Relaxed surfaces of CaAl8Ni7 (R3m)

Miller indices refer to the conventional cell with roughly a = 4.0 Å, c = 46.7 Å. A slab's termination, or an adsorbate's site, needn't be the most stable one. Unless it was free, the lattice is the bulk crystal's, which may come from another functional.

A (0001) slab (8 Al, 1 Ca and 7 Ni atoms), relaxed in r2SCAN with the first 6 atoms held:
16
Lattice="4.0496 0 0 -2.0248 3.507 0 0 0 28.4181" pbc="T T F"
Ni 2.025 1.169 11.906
Al 0 2.338 12.69
Ni 0 0 13.515
Al 2.025 1.169 14.364
Ni 0 2.338 15.175
Al 0 0 15.999
Ca 0 0 7.562
Al 2.025 1.169 9.483
Ni 0 2.338 10.242
Al 0 0 10.989
Ni 2.025 1.169 16.853
Al 0 2.338 17.643
Ni 0 0 18.466
Al 2.025 1.169 19.395
Ni 0 2.338 20.061
Al 0 0 20.894
